Relaxed point defects in Mg3Te2I2 (P-3m1)

Each is one defect in a periodic cell, named by the atoms that it adds and removes. Nearby atoms may have rearranged, and its site needn't be the most stable one. Unless it was free, the lattice is the bulk crystal's, which may come from another functional.

One interstitial H atom (HI14Mg21Te14, charge +1), loosely relaxed in r2SCAN+rVV10:
50
Lattice="-8.3556 -7.2361 0 -10.4444 3.6181 0 0 0 -13.699" pbc="T T T"
H -7.438 -5.344 -13.453
Te -12.547 -4.786 -11.967
Te -8.352 -4.822 -11.996
Te -14.644 -1.183 -11.996
Te -10.475 -1.198 -11.978
Te -6.276 -1.173 -11.983
Te -2.113 -1.201 -11.982
Te -8.387 2.423 -12.011
Mg -14.68 -3.605 -10.251
Mg -8.394 0.025 -10.259
Mg -10.447 3.556 -10.25
Mg -6.217 -3.585 -10.244
Mg -12.578 0.03 -10.247
Mg -4.209 0.035 -10.246
Mg -10.703 -3.457 -10.138
I -10.43 -5.964 -8.682
I -8.406 -2.441 -8.683
I -16.762 -2.393 -8.625
I -4.202 -2.36 -8.586
I -10.474 1.202 -8.594
I -6.311 1.221 -8.612
I -12.676 -2.339 -8.521
I -12.512 -4.826 -5.114
I -8.356 -4.821 -5.084
I -14.652 -1.226 -5.074
I -10.427 -1.224 -5.106
I -6.269 -1.205 -5.11
I -2.082 -1.196 -5.11
I -8.345 2.436 -5.064
Mg -14.578 -3.657 -3.467
Mg -6.284 -3.599 -3.456
Mg -12.531 -0.02 -3.504
Mg -8.331 -0.016 -3.463
Mg -4.174 0.022 -3.468
Mg -0.025 -0.002 -3.46
Mg -10.439 -3.62 -3.449
Te -4.145 -2.388 -1.762
Te -10.455 1.149 -1.757
Te -10.445 -6.033 -1.685
Te -16.747 -2.399 -1.665
Te -12.557 -2.418 -1.733
Te -8.355 -2.424 -1.678
Te -6.273 1.207 -1.71
Mg -6.127 -3.444 -0.057
Mg -10.525 3.411 -0.065
Mg -14.626 -3.614 -0.009
Mg -10.502 -3.587 -0.016
Mg -12.548 -0.008 -0.017
Mg -8.362 0.001 -0.013
Mg -4.188 0.016 -0.01

One interstitial H atom (HI14Mg21Te14, charge -1), relaxed in r2SCAN+rVV10:
50
Lattice="-8.3556 -7.2361 0 -10.4444 3.6181 0 0 0 -13.699" pbc="T T T"
Mg -14.745 -3.597 -13.675
Mg -10.51 -3.604 -13.695
Mg -12.618 0.007 -13.645
Mg -8.421 0.015 -13.639
Te -2.258 -1.118 -12.297
Te -14.666 -1.211 -12.067
Te -12.56 -4.78 -12.049
Te -8.397 -4.794 -12.029
Te -6.276 -1.199 -12.004
Te -10.469 -1.096 -11.894
Te -8.415 2.403 -11.938
Mg -4.08 0.014 -10.364
Mg -8.399 -7.134 -10.298
Mg -6.147 -3.683 -10.314
Mg -14.576 -3.579 -10.29
Mg -10.464 -3.543 -10.257
Mg -8.227 -0.044 -10.168
Mg -11.903 0.6 -9.912
H -11.357 2.299 -9.781
I -8.163 -2.588 -8.659
I -4.006 -2.395 -8.694
I -12.531 -2.313 -8.67
I -6.077 1.214 -8.663
I -10.478 -5.912 -8.636
I -16.693 -2.494 -8.63
I -9.833 0.675 -8.017
I -12.623 -4.81 -5.098
I -8.413 -4.816 -5.113
I -14.683 -1.207 -5.119
I -6.382 -1.176 -5.13
I -2.133 -1.213 -5.126
I -10.537 -1.283 -4.985
I -8.382 2.445 -5.026
Mg -6.354 -3.606 -3.472
Mg -4.261 0 -3.491
Mg -14.68 -3.582 -3.411
Mg -10.522 -3.644 -3.403
Mg -12.621 0 -3.41
Mg -8.447 0 -3.401
Mg -0.079 0.004 -3.444
Te -10.526 -6.009 -1.8
Te -4.3 -2.425 -1.823
Te -16.811 -2.415 -1.743
Te -12.621 -2.403 -1.676
Te -8.427 -2.411 -1.677
Te -10.524 1.202 -1.714
Te -6.365 1.217 -1.721
Mg -4.302 0.029 -0.107
Mg -6.289 -3.635 -0.011
Mg -0.066 0.022 -0.01
